Relaxed surfaces of Ag2BeSiTe4 (I-4)

Miller indices refer to the conventional cell with roughly a = 6.3 Å, c = 11.4 Å. A slab's termination, or an adsorbate's site, needn't be the most stable one. Unless it was free, the lattice is the bulk crystal's, which may come from another functional.

A (121) slab (8 Ag, 4 Be, 4 Si and 16 Te atoms), relaxed in r2SCAN with the first 13 atoms held:
32
Lattice="7.2356 0 0 0.9028 11.4042 0 0 0 25.0626" pbc="T T F"
Te 7.757 8.933 10.908
Be 5.426 8.177 11.059
Te 6.239 1.827 11.538
Ag 3.618 0.861 11.739
Te 5.278 5.862 11.866
Ag 2.713 4.949 12.419
Te 4.239 9.629 12.643
Si 1.808 9.037 13.1
Te 2.331 2.477 13.63
Be 7.236 1.721 13.78
Te 1.716 6.776 14.26
Ag 6.331 5.809 14.461
Te 7.991 10.811 14.587
Te 6.748 11.397 6.815
Te 4.995 3.935 8.25
Si 5.093 10.684 8.366
Te 4.777 8.214 8.673
Be 3.011 2.997 9.115
Te 2.304 0.732 9.203
Ag 7.509 11.337 9.454
Ag 2.371 7.348 9.649
Te 1.486 4.697 9.809
Si 6.283 4.088 10.368
Ag 5.369 9.877 15.323
Te 6.099 3.131 15.403
Si 3.652 2.56 15.843
Be 3.481 6.338 15.949
Ag 2.771 10.832 16.241
Te 5.403 7.408 16.638
Ag 7.366 5.283 16.958
Te 3.958 0.533 17.296
Te 2.764 4.481 17.294
